Relaxed point defects in MgAl6Si4C9 (P21/c)

Each is one defect in a periodic cell, named by the atoms that it adds and removes. Nearby atoms may have rearranged, and its site needn't be the most stable one. Unless it was free, the lattice is the bulk crystal's, which may come from another functional.

One C vacancy (Al48C71Mg8Si32, charge -4), loosely relaxed in r2SCAN:
159
Lattice="0.423 6.4865 -5.552 0.423 -6.4865 -5.552 -24.3228 0 0.0163" pbc="T T T"
Al -19.462 -0.732 -10.372
C -16.755 -0.933 -10.044
Si -14.811 -0.913 -9.926
C -11.348 -0.808 -9.717
Mg 0.699 0.799 -9.714
Al -8.105 -0.729 -9.408
C -5.878 -0.744 -9.216
Si -3.969 -0.882 -9.139
C -0.766 -0.874 -8.929
C -1.027 2.522 -8.84
Al -10.464 -2.508 -8.724
Al -10.604 0.879 -8.718
Si -21.521 2.345 -8.666
C -8.458 -2.517 -8.623
Al -21.456 -0.742 -8.59
C -19.623 2.29 -8.587
C -8.671 0.899 -8.507
Al -6.31 -2.479 -8.392
C -19.375 -0.742 -8.406
Si -17.432 -0.871 -8.325
Si -5.618 0.876 -8.317
C -3.672 0.744 -8.235
Al -16.731 2.483 -8.247
C -3.428 -2.286 -8.055
C -14.36 -0.903 -8.136
Si -1.528 -2.343 -7.975
Al -1.596 0.746 -8.047
C -14.581 2.536 -8.033
Al -12.553 2.539 -7.961
Al -12.417 -0.856 -7.899
C -22.011 -2.52 -7.799
C -22.28 0.878 -7.709
Al -19.656 -2.515 -7.597
Al -19.652 3.973 -7.594
Si -19.079 0.888 -7.506
C -17.176 0.75 -7.435
C -16.967 -2.321 -7.278
C -16.978 4.164 -7.267
Si -15.013 -2.347 -7.163
Al -14.918 0.742 -7.238
Si -15.027 4.156 -7.157
C -11.568 -2.482 -7.021
C -11.731 0.857 -7.021
Mg 0.487 -4.038 -6.938
Mg -23.756 -0.792 -6.924
Mg 0.487 2.446 -6.937
C -11.567 4.023 -6.869
Si -8.236 0.9 -6.71
Al -8.314 -2.505 -6.635
C -6.284 0.933 -6.593
Al -8.331 3.965 -6.621
C -6.083 -2.488 -6.437
Si -4.182 -2.35 -6.36
C -6.083 4.004 -6.435
Si -4.18 4.137 -6.363
Al -3.618 0.731 -6.268
C -0.977 -2.364 -6.155
C -0.975 4.124 -6.152
C -1.239 -5.76 -6.065
C -1.24 0.727 -6.065
Al -10.713 5.725 -5.984
Si -21.733 -5.586 -5.89
Al -10.838 -4.04 -5.908
C -8.64 -0.724 -5.868
Si -21.731 0.897 -5.889
Al -10.839 2.32 -5.902
C -19.832 -5.535 -5.809
Al -21.665 -2.5 -5.815
C -19.832 0.952 -5.812
Al -21.668 3.982 -5.818
C -8.694 5.771 -5.841
C -8.895 -4.126 -5.713
Al -10.695 -0.774 -5.701
C -8.893 2.328 -5.719
C -19.585 -2.505 -5.632
Si -17.634 -2.378 -5.55
Al -6.56 -0.757 -5.603
C -19.589 3.984 -5.627
Al -6.534 5.731 -5.621
Al -16.951 -5.733 -5.469
Si -5.825 -4.106 -5.541
C -3.88 -3.978 -5.458
Al -16.932 0.756 -5.481
Si -5.826 2.383 -5.545
C -3.881 2.507 -5.46
Si -17.647 4.108 -5.545
C -14.616 -2.368 -5.375
C -14.595 4.142 -5.36
Al -1.808 -3.983 -5.27
C -3.632 -0.951 -5.277
C -14.825 0.726 -5.267
Al -1.809 2.503 -5.271
C -3.636 5.538 -5.278
C -14.807 -5.772 -5.244
Si -1.738 -0.895 -5.198
Si -1.738 5.593 -5.199
Al -12.802 -5.702 -5.136
Al -12.66 -2.259 -5.08
Al -12.78 0.61 -5.097
Al -12.661 4.079 -5.149
C -22.223 -0.724 -5.024
C -22.219 5.763 -5.022
C -22.492 -4.121 -4.934
C -22.492 2.364 -4.933
Al -19.852 -0.731 -4.819
Si -19.293 -4.131 -4.728
Si -19.292 2.353 -4.727
C -17.389 2.488 -4.653
C -17.389 -3.999 -4.65
Al -15.169 -3.978 -4.465
C -17.187 -0.928 -4.496
Al -15.155 2.5 -4.468
Si -15.223 -0.91 -4.391
C -11.931 -4.071 -4.164
Mg 0.276 0.798 -4.161
C -11.911 2.455 -4.154
Mg -23.965 -2.448 -4.149
Mg -23.967 4.036 -4.148
Si -8.445 -4.144 -3.919
Al -8.675 -0.739 -3.863
Si -8.438 2.337 -3.927
C -6.493 -4.163 -3.819
C -6.49 2.325 -3.82
C -6.283 -0.751 -3.661
Si -4.394 -0.885 -3.585
Al -3.828 -3.966 -3.491
Al -3.833 2.515 -3.493
C -1.186 -0.875 -3.377
Al -10.996 0.69 -3.279
C -1.452 2.523 -3.289
Al -10.883 -2.289 -3.244
Si -21.944 2.344 -3.114
C -8.854 -2.548 -3.03
Al -21.875 -0.743 -3.042
C -20.044 2.288 -3.034
C -19.797 -0.742 -2.852
C -9.063 0.942 -2.923
Al -6.771 -2.466 -2.843
Si -17.849 -0.87 -2.771
Si -6.054 0.862 -2.77
C -4.095 0.745 -2.681
Al -17.153 2.48 -2.701
C -14.831 -0.897 -2.578
C -3.842 -2.285 -2.499
Al -12.858 -0.834 -2.531
Al -2.022 0.746 -2.496
C -14.999 2.51 -2.482
Si -1.948 -2.343 -2.421
Al -12.971 2.419 -2.403
C -22.435 -2.52 -2.247
C -22.702 0.878 -2.158
Si -19.503 0.886 -1.951
C -17.598 0.751 -1.872
Al -15.37 0.73 -1.678
Mg -24.177 -0.791 -1.374
C -12.147 0.84 -1.303
Si -8.665 0.927 -1.145
C -6.71 0.93 -1.035
Al -4.042 0.735 -0.718

One C vacancy (Al48C71Mg8Si32, charge +2), loosely relaxed in r2SCAN:
159
Lattice="0.423 6.4865 -5.552 0.423 -6.4865 -5.552 -24.3228 0 0.0163" pbc="T T T"
Al -19.519 -0.726 -10.409
C -16.781 -0.927 -10.052
Si -14.815 -0.895 -9.947
C -11.368 -0.809 -9.719
Mg 0.629 0.862 -9.681
Al -8.012 -0.737 -9.392
C -5.881 -0.746 -9.21
Si -3.961 -0.882 -9.131
C -0.774 -0.88 -8.929
C -1.027 2.513 -8.839
Al -10.413 -2.472 -8.695
Al -10.557 0.845 -8.713
Si -21.509 2.326 -8.662
C -8.461 -2.524 -8.608
Al -21.477 -0.738 -8.592
C -19.59 2.309 -8.567
C -8.661 0.893 -8.5
Al -6.221 -2.496 -8.39
C -19.368 -0.76 -8.439
Si -17.457 -0.889 -8.324
Si -5.603 0.873 -8.312
Al -16.815 2.484 -8.262
C -14.388 -0.897 -8.152
C -3.677 0.743 -8.231
C -3.449 -2.293 -8.052
Al -1.62 0.726 -8.051
Si -1.547 -2.343 -7.964
C -14.589 2.52 -8.038
Al -12.478 -0.848 -7.937
Al -12.619 2.469 -7.95
C -21.991 -2.517 -7.798
C -22.285 0.88 -7.714
Al -19.75 -2.498 -7.597
Al -19.75 3.997 -7.576
Si -19.079 0.878 -7.535
C -17.166 0.738 -7.439
C -16.952 -2.308 -7.268
Al -15.016 0.734 -7.261
C -16.98 4.169 -7.282
Si -15.038 -2.332 -7.162
Si -15.026 4.138 -7.175
Mg 0.448 -4.055 -6.926
C -11.577 -2.438 -6.942
Mg -23.787 -0.794 -6.928
C -11.697 0.805 -6.931
Mg 0.383 2.364 -6.938
C -11.58 4.049 -6.941
Si -8.212 0.901 -6.699
Al -8.223 -2.509 -6.617
C -6.292 0.933 -6.596
Al -8.225 3.978 -6.617
C -6.091 -2.497 -6.432
Si -4.172 -2.361 -6.351
C -6.091 3.989 -6.434
Si -4.17 4.124 -6.353
Al -3.595 0.732 -6.265
C -0.985 -2.364 -6.15
C -0.976 4.123 -6.151
C -1.236 -5.76 -6.065
C -1.244 0.727 -6.067
Si -21.72 -5.558 -5.904
Al -10.767 -4.091 -5.934
Al -10.623 -0.775 -5.92
Si -21.758 0.909 -5.902
Al -10.77 2.396 -5.937
Al -10.624 5.714 -5.918
C -19.806 -5.504 -5.818
Al -21.694 -2.509 -5.809
C -8.672 -0.722 -5.831
C -19.837 0.98 -5.838
Al -21.912 3.985 -5.835
C -8.672 5.765 -5.832
C -8.87 -4.138 -5.724
C -8.873 2.348 -5.725
C -19.585 -2.481 -5.633
Si -17.667 -2.356 -5.561
Al -6.436 -0.748 -5.613
Al -6.436 5.738 -5.615
Al -17.035 -5.722 -5.482
Si -5.813 -4.117 -5.535
C -3.886 -3.987 -5.454
Al -16.98 0.731 -5.488
Si -5.813 2.37 -5.536
C -3.888 2.5 -5.454
Si -17.505 4.104 -5.545
C -14.591 -2.348 -5.367
C -14.608 4.136 -5.369
C -14.806 -5.766 -5.259
Al -1.822 -3.981 -5.275
C -3.656 -0.949 -5.275
C -14.804 0.716 -5.263
Al -1.826 2.505 -5.271
C -3.654 5.536 -5.277
Al -12.832 -5.712 -5.169
Al -12.688 -2.399 -5.157
Si -1.749 -0.896 -5.2
Al -12.827 0.762 -5.174
Al -12.689 4.091 -5.16
Si -1.746 5.59 -5.196
C -22.186 -0.717 -5.014
C -22.109 5.761 -5.038
C -22.487 -4.128 -4.916
C -22.511 2.355 -4.928
Al -19.975 -0.731 -4.816
Si -19.292 -4.095 -4.728
C -17.375 -3.978 -4.66
Si -19.252 2.272 -4.701
C -17.394 2.492 -4.659
Al -15.238 -3.973 -4.477
C -17.171 -0.932 -4.492
Al -15.161 2.496 -4.46
Si -15.254 -0.915 -4.386
C -11.905 -4.054 -4.153
Mg 0.312 -2.461 -4.187
C -11.79 -0.808 -4.164
Mg 0.235 0.796 -4.157
C -11.915 2.432 -4.156
Mg 0.251 3.981 -4.098
Si -8.422 -4.148 -3.923
Si -8.423 2.34 -3.924
C -6.503 -4.177 -3.82
Al -8.436 -0.736 -3.84
C -6.504 2.31 -3.821
C -6.301 -0.747 -3.656
Si -4.38 -0.883 -3.575
Al -3.805 -3.975 -3.49
Al -3.804 2.513 -3.49
C -1.19 -0.879 -3.378
C -1.463 2.522 -3.286
Al -10.981 0.844 -3.16
Al -10.835 -2.472 -3.142
C -8.883 -2.524 -3.056
Si -21.966 2.348 -3.119
C -20.042 2.319 -3.06
Al -21.901 -0.713 -3.025
C -9.084 0.894 -2.948
Al -6.647 -2.496 -2.838
Si -17.879 -0.865 -2.788
C -19.797 -0.728 -2.831
Si -6.024 0.874 -2.76
C -4.097 0.744 -2.678
Al -17.194 2.502 -2.682
C -14.812 -0.899 -2.587
C -3.862 -2.295 -2.5
Al -2.036 0.744 -2.502
C -15.01 2.522 -2.481
Si -1.954 -2.345 -2.42
Al -12.902 -0.848 -2.38
Al -13.036 2.47 -2.385
C -22.336 -2.519 -2.23
C -22.707 0.895 -2.152
Si -19.496 0.903 -1.962
C -17.585 0.753 -1.888
Al -15.443 0.729 -1.694
Mg 0.059 -0.715 -1.394
C -12.12 0.808 -1.377
Si -8.634 0.902 -1.148
C -6.714 0.933 -1.045
Al -4.017 0.73 -0.713

One C vacancy (Al48C71Mg8Si32, charge -2), relaxed in r2SCAN:
159
Lattice="0.423 6.4865 -5.552 0.423 -6.4865 -5.552 -24.3228 0 0.0163" pbc="T T T"
Al -19.508 -0.73 -10.375
C -16.755 -0.931 -10.043
Si -14.826 -0.902 -9.936
C -11.354 -0.807 -9.721
Mg 0.699 0.797 -9.717
Al -8.046 -0.737 -9.401
C -5.872 -0.748 -9.209
Si -3.954 -0.885 -9.131
C -0.763 -0.88 -8.928
C -1.039 2.52 -8.839
Al -10.444 -2.44 -8.696
Al -10.583 0.819 -8.708
Si -21.526 2.344 -8.668
C -8.457 -2.518 -8.609
Al -21.471 -0.735 -8.588
C -19.62 2.295 -8.589
C -8.664 0.886 -8.5
Al -6.256 -2.49 -8.385
C -19.386 -0.742 -8.41
Si -17.456 -0.871 -8.332
Si -5.592 0.873 -8.308
Al -16.793 2.495 -8.252
C -3.663 0.741 -8.23
C -3.431 -2.292 -8.05
C -14.378 -0.893 -8.137
Si -1.525 -2.342 -7.97
Al -1.583 0.737 -8.046
C -14.595 2.533 -8.037
Al -12.607 2.488 -7.951
Al -12.464 -0.846 -7.856
C -22.007 -2.519 -7.799
C -22.285 0.882 -7.709
Al -19.71 -2.509 -7.601
Al -19.696 3.978 -7.599
Si -19.095 0.886 -7.512
C -17.183 0.751 -7.439
C -16.972 -2.308 -7.274
C -16.986 4.173 -7.269
Si -15.04 -2.34 -7.165
Al -15.002 0.743 -7.248
Si -15.054 4.156 -7.163
C -11.553 4.056 -6.978
Mg 0.488 -4.037 -6.942
C -11.586 -2.43 -6.906
Mg -23.755 -0.792 -6.919
C -11.725 0.817 -6.915
Mg 0.488 2.448 -6.941
Si -8.208 0.897 -6.703
Al -8.251 -2.508 -6.621
C -6.277 0.936 -6.593
Al -8.255 3.967 -6.61
C -6.075 -2.499 -6.43
Si -4.167 -2.359 -6.351
C -6.077 3.993 -6.428
Si -4.165 4.127 -6.354
Al -3.57 0.729 -6.262
C -0.975 -2.364 -6.153
C -0.974 4.123 -6.152
C -1.25 -5.765 -6.064
C -1.248 0.722 -6.063
Al -10.664 5.716 -6.007
Si -21.738 -5.581 -5.894
Al -10.792 -4.082 -5.948
Si -21.736 0.903 -5.892
Al -10.796 2.371 -5.933
C -19.831 -5.534 -5.812
Al -21.679 -2.502 -5.812
C -8.61 -0.726 -5.847
C -19.83 0.956 -5.814
Al -21.681 3.981 -5.817
C -8.677 5.765 -5.839
C -8.877 -4.133 -5.716
C -8.877 2.335 -5.72
C -19.596 -2.5 -5.635
Si -17.664 -2.368 -5.558
Al -6.496 -0.753 -5.608
Al -10.609 -0.747 -5.632
C -19.599 3.991 -5.631
Si -17.671 4.122 -5.553
Al -6.467 5.735 -5.616
Al -17.005 -5.738 -5.476
Si -5.801 -4.119 -5.534
C -3.873 -3.987 -5.453
Al -16.996 0.76 -5.48
Si -5.803 2.372 -5.533
C -3.874 2.5 -5.453
C -14.616 -2.357 -5.371
C -14.599 4.146 -5.368
C -14.805 -5.766 -5.258
Al -1.795 -3.981 -5.272
C -3.639 -0.953 -5.272
C -14.849 0.74 -5.269
Al -1.795 2.504 -5.273
C -3.64 5.535 -5.274
Al -12.817 -5.745 -5.175
Si -1.737 -0.902 -5.193
Al -12.679 4.121 -5.167
Si -1.735 5.584 -5.193
Al -12.856 0.772 -5.061
Al -12.693 -2.399 -5.029
C -22.22 -0.72 -5.023
C -22.218 5.766 -5.023
C -22.497 -4.121 -4.934
C -22.497 2.365 -4.934
Al -19.9 -0.729 -4.824
Si -19.307 -4.125 -4.735
C -17.392 -3.991 -4.658
Si -19.308 2.364 -4.733
C -17.397 2.503 -4.654
Al -15.227 -3.978 -4.474
C -17.198 -0.927 -4.502
Al -15.234 2.521 -4.475
Si -15.26 -0.901 -4.393
C -11.92 -4.182 -4.173
Mg 0.278 0.794 -4.166
Mg -23.966 -2.449 -4.144
C -11.898 2.571 -4.144
Mg -23.967 4.036 -4.145
Si -8.417 -4.162 -3.92
Si -8.423 2.341 -3.921
C -6.491 -4.182 -3.82
Al -8.523 -0.742 -3.84
C -6.496 2.315 -3.818
C -6.293 -0.752 -3.651
Si -4.385 -0.886 -3.576
Al -3.773 -3.975 -3.486
Al -3.773 2.51 -3.486
C -1.185 -0.88 -3.376
Al -10.821 -2.495 -3.271
Al -10.973 0.871 -3.322
C -1.464 2.52 -3.287
Si -21.95 2.342 -3.117
C -8.835 -2.555 -3.029
Al -21.888 -0.736 -3.04
C -20.043 2.294 -3.036
C -19.808 -0.741 -2.856
C -9.066 0.922 -2.927
Al -6.701 -2.495 -2.837
Si -17.873 -0.871 -2.78
Si -6.027 0.868 -2.759
C -4.091 0.743 -2.677
Al -17.219 2.495 -2.698
C -14.862 -0.891 -2.582
Al -12.923 -0.853 -2.628
C -3.85 -2.292 -2.497
Al -2.008 0.736 -2.497
C -15.016 2.521 -2.486
Si -1.947 -2.342 -2.417
Al -13.03 2.464 -2.391
C -22.433 -2.519 -2.248
C -22.708 0.882 -2.158
Si -19.52 0.885 -1.958
C -17.608 0.751 -1.88
Al -15.434 0.736 -1.693
Mg -24.177 -0.792 -1.371
C -12.104 0.798 -1.428
Si -8.641 0.914 -1.142
C -6.709 0.931 -1.037
Al -3.983 0.732 -0.712

One C vacancy (Al48C71Mg8Si32, charge -3, atomic moments summing to 0.4 μB), relaxed in r2SCAN:
159
Lattice="0.423 6.4865 -5.552 0.423 -6.4865 -5.552 -24.3228 0 0.0163" pbc="T T T"
Al -19.489 -0.732 -10.373
C -16.752 -0.933 -10.042
Si -14.817 -0.908 -9.931
C -11.352 -0.806 -9.718
Mg 0.699 0.799 -9.714
Al -8.076 -0.732 -9.405
C -5.878 -0.745 -9.213
Si -3.963 -0.883 -9.136
C -0.766 -0.877 -8.929
C -1.032 2.521 -8.84
Al -10.455 -2.473 -8.706
Al -10.595 0.851 -8.71
Si -21.523 2.344 -8.667
C -8.458 -2.518 -8.617
Al -21.465 -0.739 -8.588
C -19.619 2.292 -8.588
C -8.668 0.894 -8.504
Al -6.287 -2.484 -8.39
C -19.379 -0.743 -8.408
Si -17.444 -0.872 -8.328
Si -5.607 0.875 -8.314
C -3.67 0.743 -8.233
Al -16.759 2.489 -8.249
C -3.432 -2.288 -8.054
C -14.367 -0.899 -8.137
Si -1.528 -2.343 -7.973
Al -1.591 0.743 -8.047
C -14.588 2.534 -8.035
Al -12.582 2.512 -7.956
Al -12.438 -0.851 -7.881
C -22.01 -2.52 -7.798
C -22.283 0.88 -7.709
Al -19.684 -2.513 -7.598
Al -19.673 3.975 -7.596
Si -19.085 0.886 -7.509
C -17.176 0.75 -7.437
C -16.965 -2.314 -7.275
C -16.98 4.168 -7.267
Si -15.023 -2.343 -7.162
Al -14.96 0.741 -7.244
Si -15.039 4.157 -7.159
C -11.578 -2.459 -6.969
C -11.73 0.842 -6.976
Mg 0.487 -4.038 -6.939
Mg -23.757 -0.791 -6.921
Mg 0.487 2.446 -6.938
C -11.559 4.036 -6.917
Si -8.222 0.899 -6.708
Al -8.283 -2.507 -6.629
C -6.28 0.936 -6.594
Al -8.294 3.966 -6.615
C -6.081 -2.495 -6.435
Si -4.175 -2.354 -6.356
C -6.083 3.999 -6.431
Si -4.174 4.133 -6.359
Al -3.597 0.731 -6.266
C -0.978 -2.364 -6.154
C -0.976 4.124 -6.152
C -1.243 -5.762 -6.064
C -1.243 0.725 -6.064
Al -10.69 5.722 -5.99
Si -21.735 -5.584 -5.892
Al -10.817 -4.061 -5.926
C -8.622 -0.725 -5.861
Si -21.733 0.898 -5.89
Al -10.819 2.345 -5.915
C -19.83 -5.535 -5.81
Al -21.672 -2.5 -5.813
C -19.829 0.953 -5.812
Al -21.675 3.981 -5.818
C -8.687 5.768 -5.84
C -8.887 -4.13 -5.716
Al -10.65 -0.758 -5.673
C -8.886 2.331 -5.72
C -19.588 -2.503 -5.633
Si -17.647 -2.374 -5.554
Al -6.526 -0.755 -5.608
C -19.592 3.987 -5.628
Al -6.503 5.734 -5.619
Al -16.975 -5.737 -5.471
Si -5.815 -4.112 -5.537
C -3.879 -3.983 -5.456
Al -16.96 0.757 -5.48
Si -5.816 2.378 -5.539
C -3.88 2.504 -5.457
Si -17.658 4.115 -5.547
C -14.606 -2.359 -5.371
C -14.595 4.144 -5.363
Al -1.801 -3.983 -5.271
C -3.637 -0.951 -5.275
C -14.831 0.73 -5.268
Al -1.802 2.503 -5.271
C -3.64 5.537 -5.277
C -14.806 -5.768 -5.25
Al -12.81 -5.722 -5.158
Si -1.738 -0.897 -5.197
Al -12.668 4.1 -5.16
Si -1.737 5.589 -5.196
Al -12.664 -2.326 -5.056
Al -12.811 0.689 -5.084
C -22.224 -0.723 -5.023
C -22.217 5.764 -5.023
C -22.493 -4.121 -4.934
C -22.494 2.364 -4.933
Al -19.869 -0.731 -4.821
Si -19.298 -4.128 -4.731
C -17.387 -3.995 -4.654
Si -19.298 2.358 -4.73
C -17.39 2.495 -4.652
Al -15.195 -3.976 -4.469
C -17.19 -0.928 -4.499
Al -15.192 2.509 -4.473
Si -15.239 -0.906 -4.388
C -11.925 -4.127 -4.168
Mg 0.277 0.795 -4.163
Mg -23.965 -2.448 -4.147
C -11.902 2.518 -4.147
Mg -23.968 4.035 -4.146
Si -8.435 -4.152 -3.921
Al -8.591 -0.741 -3.856
Si -8.435 2.336 -3.924
C -6.495 -4.171 -3.819
C -6.496 2.32 -3.819
C -6.292 -0.751 -3.657
Si -4.392 -0.885 -3.581
Al -3.806 -3.97 -3.489
Al -3.809 2.513 -3.49
C -1.188 -0.877 -3.377
Al -10.859 -2.394 -3.252
Al -10.996 0.776 -3.309
C -1.457 2.522 -3.288
Si -21.946 2.343 -3.115
C -8.849 -2.549 -3.03
Al -21.882 -0.74 -3.041
C -20.042 2.29 -3.035
C -19.8 -0.742 -2.854
C -9.073 0.927 -2.928
Al -6.739 -2.479 -2.839
Si -17.859 -0.871 -2.775
Si -6.042 0.865 -2.765
C -4.095 0.745 -2.68
Al -17.183 2.487 -2.698
C -14.842 -0.894 -2.578
Al -12.884 -0.841 -2.571
C -3.848 -2.288 -2.499
Al -2.015 0.742 -2.496
C -15.007 2.516 -2.484
Si -1.949 -2.342 -2.42
Al -13.001 2.44 -2.398
C -22.434 -2.52 -2.248
C -22.705 0.879 -2.158
Si -19.511 0.885 -1.954
C -17.6 0.75 -1.875
Al -15.402 0.733 -1.685
Mg -24.177 -0.791 -1.373
C -12.127 0.822 -1.357
Si -8.657 0.919 -1.146
C -6.713 0.932 -1.037
Al -4.015 0.733 -0.716

One C vacancy (Al48C71Mg8Si32, charge +1, atomic moments summing to 0.4 μB), loosely relaxed in r2SCAN:
159
Lattice="0.423 6.4865 -5.552 0.423 -6.4865 -5.552 -24.3228 0 0.0163" pbc="T T T"
C -16.73 -0.874 -10.039
Si -14.811 -0.861 -9.951
C -11.364 -0.791 -9.721
Mg 0.651 0.841 -9.67
Al -8.011 -0.735 -9.392
C -5.878 -0.75 -9.207
Si -3.956 -0.89 -9.126
C -0.768 -0.898 -8.925
C -1.033 2.5 -8.833
Al -10.417 -2.458 -8.699
Al -10.561 0.86 -8.716
C -8.461 -2.521 -8.608
Al -21.451 -0.759 -8.612
Si -21.498 2.319 -8.645
C -19.357 -0.775 -8.466
C -8.662 0.895 -8.5
C -19.583 2.316 -8.549
Al -6.217 -2.501 -8.388
Si -17.444 -0.862 -8.335
Si -5.598 0.87 -8.307
Al -16.836 2.514 -8.258
C -3.674 0.734 -8.226
C -14.386 -0.868 -8.148
Si -1.539 -2.359 -7.961
C -3.447 -2.304 -8.048
Al -1.604 0.711 -8.045
C -14.588 2.544 -8.038
Al -12.626 2.483 -7.952
Al -12.483 -0.828 -7.935
C -22.005 -2.534 -7.798
C -22.281 0.852 -7.717
Al -19.738 -2.512 -7.606
Si -19.094 0.859 -7.538
Al -19.7 4.003 -7.507
C -17.175 0.762 -7.441
C -16.962 -2.289 -7.275
Al -15.04 0.758 -7.255
C -16.964 4.208 -7.296
Si -15.05 -2.318 -7.177
Si -15.034 4.169 -7.18
Mg 0.462 -4.086 -6.918
C -11.576 -2.421 -6.946
Mg -23.759 -0.837 -6.94
C -11.693 0.823 -6.931
Mg 0.426 2.371 -6.923
C -11.576 4.066 -6.944
Si -8.213 0.904 -6.699
Al -8.225 -2.505 -6.617
C -6.296 0.93 -6.595
Al -8.225 3.98 -6.617
C -6.09 -2.503 -6.429
C -6.089 3.984 -6.431
Si -4.168 -2.372 -6.347
Al -3.564 0.722 -6.259
Si -4.164 4.114 -6.348
C -1.24 -5.777 -6.056
C -0.983 -2.382 -6.149
C -1.259 0.707 -6.062
C -0.976 4.106 -6.144
Si -21.706 -5.598 -5.884
Al -10.772 -4.073 -5.942
Al -10.63 -0.757 -5.92
Si -21.765 0.847 -5.895
Al -10.773 2.409 -5.938
Al -10.628 5.726 -5.924
C -19.797 -5.509 -5.801
Al -21.684 -2.54 -5.809
C -8.674 -0.719 -5.83
C -19.848 0.898 -5.842
Al -21.792 3.888 -5.78
C -8.672 5.767 -5.831
C -8.874 -4.135 -5.726
C -8.874 2.351 -5.724
C -19.591 -2.497 -5.639
Si -17.673 -2.338 -5.567
Al -6.43 -0.751 -5.611
Si -17.607 4.213 -5.578
Al -6.431 5.735 -5.613
Al -17.033 -5.69 -5.489
Si -5.809 -4.124 -5.531
C -3.883 -3.998 -5.45
Al -17.068 0.792 -5.489
Si -5.808 2.362 -5.531
C -14.6 -2.317 -5.376
C -3.885 2.489 -5.45
C -14.598 4.17 -5.377
C -14.795 -5.729 -5.273
Al -1.809 -3.993 -5.269
C -3.655 -0.961 -5.271
C -14.82 0.757 -5.265
Al -1.81 2.489 -5.267
C -3.651 5.526 -5.272
Al -12.835 -5.689 -5.18
Al -12.698 -2.378 -5.162
Si -1.744 -0.918 -5.194
Al -12.845 0.791 -5.176
Al -12.691 4.108 -5.162
Si -1.738 5.572 -5.19
C -22.217 -0.768 -4.998
C -22.093 5.706 -5.045
C -22.482 -4.159 -4.906
C -22.542 2.29 -4.912
Al -19.867 5.716 -4.906
Al -19.96 -0.76 -4.809
Si -19.401 2.321 -4.761
Si -19.291 -4.099 -4.722
C -17.373 -3.95 -4.66
C -17.49 2.572 -4.7
Al -15.242 -3.945 -4.476
C -17.186 -0.895 -4.512
Al -15.213 2.543 -4.483
Si -15.27 -0.873 -4.403
C -11.902 -4.034 -4.157
Mg -23.98 -2.463 -4.167
C -11.79 -0.791 -4.169
Mg 0.254 0.752 -4.153
C -11.906 2.45 -4.157
Mg 0.289 3.97 -4.113
Si -8.425 -4.146 -3.924
Si -8.424 2.341 -3.923
C -6.506 -4.182 -3.818
Al -8.435 -0.735 -3.84
C -6.507 2.304 -3.819
C -6.299 -0.751 -3.654
Si -4.376 -0.891 -3.57
Al -3.778 -3.987 -3.484
Al -3.769 2.498 -3.483
C -1.186 -0.901 -3.373
C -1.472 2.504 -3.281
Al -10.985 0.857 -3.163
Al -10.842 -2.459 -3.145
C -8.885 -2.522 -3.056
Si -21.976 2.313 -3.098
Al -21.887 -0.748 -3.008
C -20.064 2.29 -3.043
C -9.085 0.895 -2.948
Al -6.643 -2.501 -2.836
Si -17.879 -0.844 -2.803
C -19.801 -0.738 -2.834
Si -6.018 0.871 -2.756
C -4.093 0.733 -2.673
Al -17.282 2.533 -2.727
C -14.816 -0.868 -2.601
C -3.86 -2.306 -2.496
Al -2.015 0.719 -2.491
C -15.022 2.55 -2.504
Si -1.947 -2.359 -2.412
Al -12.91 -0.828 -2.387
Al -13.052 2.488 -2.402
C -22.348 -2.545 -2.197
C -22.708 0.86 -2.131
Si -19.513 0.894 -1.958
C -17.594 0.777 -1.9
Al -15.461 0.765 -1.713
Mg -24.194 -0.795 -1.351
C -12.116 0.825 -1.383
Si -8.635 0.904 -1.147
C -6.717 0.93 -1.044
Al -3.991 0.721 -0.708
